Relaxed structures from a DFT study of these cases:
- the reaction Ni* + Cl* + CF3COOH(g) → Ni(CF3COO)* + HCl(g) at a top Ni atom (originally bonded to 5 Cl) on NiCl2(10-14)
- the reaction Ni(CF3COO)* + Cl* → Ni vacancy + NiCl(CF3COO)(g) at a top Ni atom (originally bonded to 5 Cl) on NiCl2(10-14)
- the reaction Ni* + 2 Cl* → Ni vacancy + NiCl2(g) at a top Ni atom (originally bonded to 5 Cl) on NiCl2(10-14)
- the reaction Ni* + 2 Cl* + CF3COOH(g) → Ni vacancy + NiCl(CF3COO)(g) + HCl(g) at a top Ni atom (originally bonded to 5 Cl) on NiCl2(10-14)
- the etch reaction NiCl2(s) + CF3COOH(g) → NiCl(CF3COO)(g) + HCl(g) of bulk NiCl2 (R-3m)
- a top Ni atom (originally bonded to 5 Cl) carrying 1 CF3COO (the surface has 1 Cl fewer) on NiCl2(10-14)

They can include metastable forms and reference structures, such as a clean host or a free molecule. Learned potentials proposed many of the starting structures, and made any amorphous part.

A slab (2 C, 47 Cl, 3 F, 24 Ni and 2 O atoms, net moment 48 μB), relaxed in r2SCAN+rVV10 with the first 18 atoms held:
78
Lattice="12.4831 0 0 -4.6805 11.5724 0 0 0 27.5" pbc="T T F"
Cl 9.55 1.821 6
Cl 6.689 3.749 6
Cl 3.828 5.678 6
Cl 0.968 7.607 6
Cl -1.893 9.536 6
Cl 7.73 11.464 6
Cl 4.924 1.132 6.312
Cl 2.064 3.06 6.312
Cl -0.797 4.989 6.312
Cl 8.825 6.918 6.312
Cl 5.965 8.847 6.312
Cl 3.104 10.775 6.312
Ni 7.295 1.563 6.384
Ni 4.435 3.492 6.384
Ni 1.574 5.42 6.384
Ni -1.287 7.349 6.384
Ni 8.336 9.278 6.384
Ni 5.475 11.207 6.384
Cl 2.508 0.637 8.75
Ni 4.863 1.039 8.715
Cl 7.221 1.454 8.702
Ni 2 2.969 8.718
Cl 4.358 3.38 8.7
Ni -0.856 4.9 8.727
Cl 1.5 5.312 8.702
Ni 8.768 6.828 8.723
Cl -1.359 7.242 8.702
Cl 3.559 8.357 8.749
Ni 5.906 8.76 8.72
Cl 8.263 9.171 8.702
Cl 0.699 10.283 8.749
Ni 3.047 10.687 8.718
Cl 5.404 11.101 8.702
Cl -0.346 2.572 8.766
Cl 9.284 4.501 8.764
Cl 6.419 6.435 8.751
Ni 2.469 0.571 11.133
Cl 4.815 0.967 11.101
Cl 1.969 2.896 11.106
Cl 6.871 4.036 11.131
Cl -0.899 4.84 11.122
Ni 6.37 6.364 11.143
Cl 8.721 6.765 11.114
Ni 3.509 8.287 11.14
Cl 5.857 8.692 11.114
Cl -1.708 9.805 11.148
Ni 0.653 10.215 11.138
Cl 3.004 10.613 11.108
Cl 0.093 0.163 11.201
Cl 9.753 2.103 11.212
Ni -0.386 2.514 11.162
Ni 9.232 4.438 11.162
Cl 4.01 5.952 11.157
Cl 1.151 7.875 11.161
Ni 6.78 3.878 13.44
Ni 0.114 0.082 13.516
Ni 3.938 5.834 13.474
Ni 1.08 7.765 13.477
Ni -1.775 9.678 13.46
Cl 0.589 10.118 13.549
Cl 2.445 0.475 13.551
Ni 9.663 2.027 13.568
Cl -0.391 2.429 13.558
Cl 9.129 4.346 13.578
Cl 6.299 6.257 13.552
Cl 3.453 8.207 13.555
Cl 7.356 1.666 13.652
Cl 4.528 3.636 13.826
Cl 8.438 9.439 13.786
Cl 1.685 5.582 13.859
Cl -1.179 7.497 13.854
O 10.577 0.008 14.016
C 10.347 0.355 15.227
O 9.789 1.417 15.525
F 5.99 9.739 16.099
C 6.229 11.025 16.336
F 7.576 11.213 16.337
F 5.765 11.342 17.534

A slab (2 C, 47 Cl, 3 F, 24 Ni and 2 O atoms, net moment 48 μB), relaxed in r2SCAN+rVV10 with the first 18 atoms held:
78
Lattice="12.4831 0 0 -4.6805 11.5724 0 0 0 27.5" pbc="T T F"
Cl 9.55 1.821 6
Cl 6.689 3.749 6
Cl 3.828 5.678 6
Cl 0.968 7.607 6
Cl -1.893 9.536 6
Cl 7.73 11.464 6
Cl 4.924 1.132 6.312
Cl 2.064 3.06 6.312
Cl -0.797 4.989 6.312
Cl 8.825 6.918 6.312
Cl 5.965 8.847 6.312
Cl 3.104 10.775 6.312
Ni 7.295 1.563 6.384
Ni 4.435 3.492 6.384
Ni 1.574 5.42 6.384
Ni -1.287 7.349 6.384
Ni 8.336 9.278 6.384
Ni 5.475 11.207 6.384
Cl 2.522 0.641 8.735
Ni 4.874 1.044 8.713
Cl 7.234 1.462 8.703
Ni 2.003 2.967 8.717
Cl 4.366 3.381 8.698
Cl 1.493 5.305 8.706
Cl 6.41 6.433 8.729
Ni 8.761 6.826 8.72
Cl -1.362 7.234 8.704
Cl 3.551 8.366 8.73
Ni 5.902 8.766 8.707
Cl 8.262 9.17 8.694
Cl 0.702 10.29 8.731
Ni 3.049 10.694 8.714
Cl 5.404 11.11 8.702
Cl -0.363 2.585 8.8
Cl 9.287 4.495 8.832
Ni -0.862 4.903 8.758
Cl 0.136 0.142 11.12
Ni 2.491 0.546 11.117
Cl 4.835 0.958 11.1
Cl 1.995 2.886 11.097
Cl 3.984 5.945 11.111
Ni 6.337 6.383 11.11
Cl 8.687 6.807 11.097
Cl 1.149 7.86 11.116
Ni 3.495 8.287 11.114
Cl 5.836 8.705 11.086
Cl -1.688 9.773 11.108
Ni 0.657 10.2 11.117
Cl 2.996 10.619 11.103
Ni -0.35 2.504 11.193
Cl 6.858 4.045 11.162
Cl -0.905 4.847 11.197
Ni 9.208 4.493 11.259
Cl 9.767 2.193 11.401
O 8.749 4.797 13.311
Ni 3.885 5.818 13.431
Ni 1.073 7.715 13.43
Ni -1.761 9.614 13.422
Ni -4.563 11.515 13.431
Cl 2.486 0.381 13.52
Ni 6.757 4.038 13.466
Cl 6.185 6.35 13.505
Cl 3.408 8.181 13.522
Cl 0.593 10.066 13.528
Cl -0.185 2.267 13.567
Ni 9.917 1.915 13.711
Cl 4.536 3.641 13.834
Cl 1.652 5.527 13.819
Cl -1.171 7.419 13.793
Cl 8.473 9.336 13.774
Cl 5.654 11.262 13.836
Cl 7.575 1.952 13.994
C 9.321 4.567 14.424
O 10.061 3.621 14.69
F 8.695 6.719 15.306
C 8.884 5.448 15.62
F 7.687 4.937 16.025
F 9.733 5.367 16.631

A slab (2 C, 47 Cl, 3 F, 24 Ni and 2 O atoms, net moment 48 μB), relaxed in r2SCAN+rVV10 with the first 18 atoms held:
78
Lattice="12.4831 0 0 -4.6805 11.5724 0 0 0 27.5" pbc="T T F"
Cl 9.55 1.821 6
Cl 6.689 3.749 6
Cl 3.828 5.678 6
Cl 0.968 7.607 6
Cl -1.893 9.536 6
Cl 7.73 11.464 6
Cl 4.924 1.132 6.312
Cl 2.064 3.06 6.312
Cl -0.797 4.989 6.312
Cl 8.825 6.918 6.312
Cl 5.965 8.847 6.312
Cl 3.104 10.775 6.312
Ni 7.295 1.563 6.384
Ni 4.435 3.492 6.384
Ni 1.574 5.42 6.384
Ni -1.287 7.349 6.384
Ni 8.336 9.278 6.384
Ni 5.475 11.207 6.384
Ni 4.862 1.041 8.716
Cl 7.223 1.454 8.702
Ni 2 2.969 8.719
Cl 4.36 3.38 8.699
Ni -0.857 4.9 8.726
Cl 1.501 5.31 8.701
Ni 8.767 6.829 8.722
Cl -1.359 7.241 8.701
Cl 3.557 8.36 8.75
Ni 5.906 8.763 8.719
Cl 8.264 9.172 8.702
Cl 0.698 10.286 8.75
Ni 3.048 10.689 8.718
Cl 5.405 11.103 8.702
Cl 2.506 0.639 8.754
Cl -0.348 2.571 8.768
Cl 9.28 4.501 8.764
Cl 6.416 6.437 8.752
Ni 2.469 0.572 11.14
Cl 4.816 0.971 11.102
Cl 1.969 2.898 11.107
Cl 6.871 4.037 11.134
Cl -0.901 4.844 11.12
Ni 6.369 6.366 11.143
Cl 8.719 6.767 11.113
Ni 3.509 8.29 11.139
Cl 5.857 8.696 11.112
Cl -1.704 9.807 11.147
Ni 0.653 10.219 11.138
Cl 3.003 10.617 11.109
Cl 0.095 0.166 11.219
Cl 9.752 2.104 11.217
Ni -0.385 2.515 11.165
Ni 9.231 4.439 11.162
Cl 4.009 5.954 11.156
Cl 1.153 7.878 11.156
Ni 6.774 3.883 13.442
Ni 0.129 0.093 13.546
Ni 3.937 5.837 13.473
Ni 1.076 7.764 13.471
Ni -1.775 9.679 13.459
Cl 0.59 10.117 13.549
Cl 2.454 0.476 13.559
Ni 9.658 2.048 13.571
Cl -0.384 2.453 13.554
Cl 9.128 4.359 13.576
Cl 6.297 6.26 13.551
Cl 3.456 8.207 13.553
Cl 7.356 1.675 13.669
Cl 4.522 3.641 13.833
Cl -1.181 7.497 13.843
Cl 8.44 9.435 13.779
Cl 1.684 5.585 13.858
O 10.593 0.045 14.058
C 10.415 0.445 15.26
O 9.822 1.49 15.542
F 7.785 11.438 16.162
F 6.226 9.916 16.271
C 6.447 11.221 16.363
F 10.825 0.063 17.579

A molecule (2 C, 1 Cl, 3 F, 1 Ni and 2 O atoms, net moment 2 μB), relaxed in r2SCAN+rVV10:
9
pbc="F F F"
Ni 1.251 1.855 0.347
Cl 1.8 3.68 1.114
O 0.67 0.071 1.053
C 0.032 -0.048 -0.023
C -0.777 -1.321 -0.322
F -0.893 -2.086 0.758
F -0.15 -2.019 -1.278
F -1.996 -1.003 -0.76
O 0.065 0.872 -0.888

A molecule (2 C, 1 Cl, 3 F, 1 Ni and 2 O atoms), relaxed in r2SCAN+rVV10:
9
pbc="F F F"
Ni 0.29 0.159 -2.166
Cl -0.087 0.873 -4.029
O -0.584 0.773 -0.657
C 0.1 -0.051 0.02
C -0.108 -0.208 1.53
F 1.024 -0.589 2.113
F -0.518 0.938 2.065
F -1.041 -1.143 1.747
O 0.924 -0.752 -0.623
